Relaxed surfaces of GaPS2Se2 (C2)

Miller indices refer to the conventional cell with roughly a = 7.9 Å, b = 9.0 Å, c = 5.5 Å, beta = 134.0°. A slab's termination, or an adsorbate's site, needn't be the most stable one. Unless it was free, the lattice is the bulk crystal's, which may come from another functional.

A (10-1) slab (5 Ga, 5 P, 10 S and 10 Se atoms), relaxed in r2SCAN:
30
Lattice="5.8432 0 0 0 9.054 0 0 0 27.9456" pbc="T T F"
Se 1.518 1.173 6.995
S 4.121 3.441 7.084
P 2.994 2.387 8.221
Ga 0.244 0.476 8.831
S 1.651 3.296 9.55
Se 3.998 0.942 9.688
Se 4.538 5.66 9.758
S 1.289 7.85 9.95
Ga 2.885 4.477 11.095
P 5.813 6.806 11.166
S 4.58 7.89 12.394
Se 1.278 5.619 12.5
Se 1.604 1.145 12.625
S 4.145 3.373 12.714
P 2.909 2.323 13.973
Ga 5.83 9.037 13.973
S 1.672 3.373 15.231
Se 4.213 1.145 15.32
Se 4.54 5.619 15.446
S 1.238 7.89 15.551
P 0.005 6.806 16.779
Ga 2.933 4.477 16.851
S 4.528 7.85 17.996
Se 1.28 5.66 18.187
Se 1.819 0.942 18.258
S 4.167 3.296 18.396
Ga 5.574 0.476 19.114
P 2.824 2.387 19.724
S 1.697 3.441 20.862
Se 4.299 1.173 20.95

A (22-1) slab (10 Ga, 10 P, 20 S and 20 Se atoms), relaxed in r2SCAN with the first 24 atoms held:
60
Lattice="6.0785 0 0 0.3815 16.2578 0 0 0 29.04" pbc="T T F"
Ga 4.133 3.827 12.247
Ga 4.324 11.956 12.247
P 1.183 5.858 12.284
P 1.374 13.987 12.284
Se 5.138 5.916 12.909
Se 5.329 14.045 12.909
S 1.949 4.08 12.975
S 2 7.6 13.01
S 2.139 12.209 12.975
S 2.19 15.729 13.01
Se 4.847 1.698 13.124
Se 5.038 9.827 13.124
P 4.459 1.715 15.304
Ga 1.522 7.812 15.267
P 4.65 9.844 15.304
Ga 1.712 15.941 15.267
Se 2.336 1.772 15.929
Se 2.527 9.901 15.929
S 5.276 3.456 16.03
S 5.415 8.065 15.995
S 5.466 11.585 16.03
S 5.606 16.194 15.995
Se 2.236 5.683 16.144
Se 2.426 13.812 16.144
S 6.063 15.946 7.22
Se 4.7 1.643 7.271
Se 5.086 9 7.605
Ga 0.863 16.108 9.314
P 3.808 1.698 9.409
Ga 0.468 8.089 9.458
P 4.061 9.654 9.475
Se 1.899 10.074 9.508
Se 1.629 1.967 9.676
S 4.564 3.541 9.988
S 4.821 11.531 9.99
Se 1.498 5.942 10.054
Se 1.769 14.004 10.094
S 4.492 0.073 10.392
S 4.603 8.121 10.706
Ga 4.81 3.664 18.276
P 1.816 5.702 18.319
Ga 5.005 11.815 18.271
P 2.014 13.832 18.32
S 2.614 3.948 19.02
Se 5.785 5.751 18.965
S 2.814 12.077 19.02
Se 5.994 13.876 18.996
S 2.68 7.401 19.129
S 2.877 15.538 19.115
Se 5.281 1.551 19.336
Se 5.466 9.654 19.281
Ga 1.387 8.507 20.64
Ga 1.226 0.303 20.698
P 4.926 9.782 21.539
P 4.798 1.734 21.612
S 5.672 7.852 21.895
Se 2.735 9.976 21.941
S 5.865 15.99 21.913
Se 2.577 1.757 21.991
S 5.759 11.247 22.48

A (20-1) slab (8 Ga, 8 P, 16 S and 16 Se atoms), relaxed in r2SCAN:
48
Lattice="8.1312 0 0 0 9.054 0 0 0 30.1556" pbc="T T F"
Se 1.107 2.312 6.892
Se 6.212 8.151 6.943
Ga 7.749 0.64 7.642
S 4.343 5.772 8.467
P 5.938 6.785 8.83
S 3.523 1.058 8.946
S 7.783 5.825 8.908
P 1.719 2.027 9.07
S 0.128 0.912 9.779
Se 2.051 3.717 10.418
Se 6.038 7.968 10.732
Ga 7.97 4.645 10.88
Ga 3.929 0.003 10.984
Se 5.89 3.425 11.124
Se 1.921 7.731 11.148
S 4.104 1.211 12.95
P 5.893 2.232 13.008
S 0.075 5.629 12.967
S 7.635 1.134 13.057
S 3.603 5.572 13.111
P 1.859 6.651 13.058
Se 5.911 3.328 14.934
Se 1.82 7.853 14.915
Ga 7.826 8.991 15.035
Ga 3.8 4.464 15.12
Se 1.675 3.326 15.241
Se 5.715 7.855 15.222
S 8.024 1.045 17.044
P 1.637 2.124 17.098
S 3.991 5.662 17.099
P 5.733 6.759 17.147
S 3.42 1.102 17.189
S 7.523 5.738 17.205
Se 1.574 3.204 19.008
Se 5.736 7.952 19.031
Ga 7.697 4.53 19.172
Ga 3.656 0.118 19.275
Se 5.588 3.441 19.423
Se 1.444 8.245 19.738
S 3.367 5.439 20.377
P 1.776 6.554 21.086
S 3.843 1.298 21.248
S 8.103 5.585 21.209
P 5.688 2.258 21.325
S 7.283 1.245 21.688
Ga 3.877 5.167 22.514
Se 5.414 3.624 23.212
Se 2.388 6.839 23.263

A (100) slab (10 Ga, 10 P, 20 S and 20 Se atoms), relaxed in r2SCAN with the first 28 atoms held:
60
Lattice="9.054 0 0 0 11.2825 0 0 0 28.5479" pbc="T T F"
P 6.733 0.02 11.509
Ga 4.525 2.84 11.509
P 6.733 5.661 11.509
Ga 4.525 8.482 11.509
S 5.67 1.261 12.758
Se 7.898 4.302 12.813
S 5.67 6.902 12.758
Se 7.898 9.944 12.813
Se 3.371 4.206 13.127
Se 3.371 9.847 13.127
S 1.143 1.606 13.183
S 1.143 7.247 13.183
Ga 9.052 0.026 14.431
P 2.206 2.847 14.431
Ga 9.052 5.668 14.431
P 2.206 8.488 14.431
Se 3.371 1.488 15.735
S 1.143 4.088 15.679
Se 3.371 7.13 15.735
S 1.143 9.729 15.679
Se 7.898 1.392 16.049
Se 7.898 7.033 16.049
S 5.67 4.433 16.104
S 5.67 10.075 16.104
P 6.733 0.033 17.352
Ga 4.525 2.854 17.352
P 6.733 5.674 17.352
Ga 4.525 8.495 17.352
Se 8.508 9.699 7.081
Se 3.758 9.922 7.21
S 0.939 1.789 7.503
Se 2.052 4.89 7.478
S 0.809 8.03 7.609
P 2.465 9.043 8.553
Ga 0.183 11.276 8.747
P 1.934 3.062 8.77
Se 3.671 1.847 9.446
Ga 0.931 5.832 9.44
Se 3.28 7.235 9.756
Se 7.763 1.344 10.103
Se 7.982 6.973 10.136
S 1.593 10.126 10.074
S 5.669 4.446 10.274
S 5.663 10.045 10.264
S 0.983 3.771 10.444
S 5.679 1.274 18.611
Se 7.919 4.261 18.626
S 5.654 6.895 18.613
Se 7.869 9.861 18.608
S 0.998 1.693 19.01
Se 3.314 9.781 19.046
Se 3.351 4.07 19.121
S 0.982 7.341 19.166
Ga 0.79 10.852 19.537
Ga 0.871 5.175 19.654
P 2.365 2.465 20.461
P 2.316 8.293 20.503
S 1.231 3.913 21.49
S 1.205 9.775 21.48
Se 3.476 7.123 21.736

A (100) slab (10 Ga, 10 P, 20 S and 20 Se atoms), relaxed in r2SCAN:
60
Lattice="9.054 0 0 0 11.2825 0 0 0 28.8618" pbc="T T F"
Se 8.639 9.698 7.013
Se 2.017 4.901 7.4
S 0.901 1.747 7.464
S 1.006 8.105 7.603
P 1.884 3.078 8.676
P 2.552 9.204 8.675
Ga 0.136 11.261 8.764
Se 3.692 1.926 9.274
Ga 0.988 5.875 9.397
Se 3.251 7.274 9.774
Se 7.614 1.307 10.011
S 5.788 4.536 10.201
Se 8.095 7.074 10.168
S 1.462 10.142 10.19
S 5.57 9.936 10.26
S 0.951 3.775 10.362
Ga 4.53 2.919 11.316
P 6.602 11.273 11.448
P 6.846 5.738 11.477
Ga 4.449 8.421 11.597
S 5.511 1.272 12.626
Se 7.919 4.336 12.817
S 5.714 6.897 12.754
Se 7.812 9.976 12.788
Se 3.391 4.198 13.038
S 1.097 1.573 13.149
S 1.185 7.279 13.236
Se 3.4 9.84 13.229
P 2.215 2.83 14.333
Ga 8.976 0.026 14.431
Ga 0.044 5.668 14.431
P 2.215 8.506 14.529
Se 3.4 1.495 15.632
S 1.185 4.057 15.626
S 1.097 9.762 15.713
Se 3.391 7.137 15.824
Se 7.919 6.999 16.045
Se 7.812 1.36 16.074
S 5.714 4.438 16.108
S 5.511 10.063 16.236
Ga 4.449 2.914 17.265
P 6.602 0.063 17.414
P 6.846 5.598 17.384
Ga 4.53 8.416 17.546
S 0.951 7.561 18.499
S 5.57 1.399 18.602
S 1.462 1.193 18.672
Se 8.095 4.261 18.694
S 5.788 6.8 18.661
Se 7.614 10.029 18.851
Se 3.251 4.062 19.088
Ga 0.988 5.46 19.465
Se 3.692 9.409 19.587
Ga 0.136 0.074 20.098
P 2.552 2.131 20.187
P 1.884 8.258 20.186
S 1.006 3.231 21.259
S 0.901 9.589 21.398
Se 2.017 6.435 21.462
Se 8.639 1.637 21.849
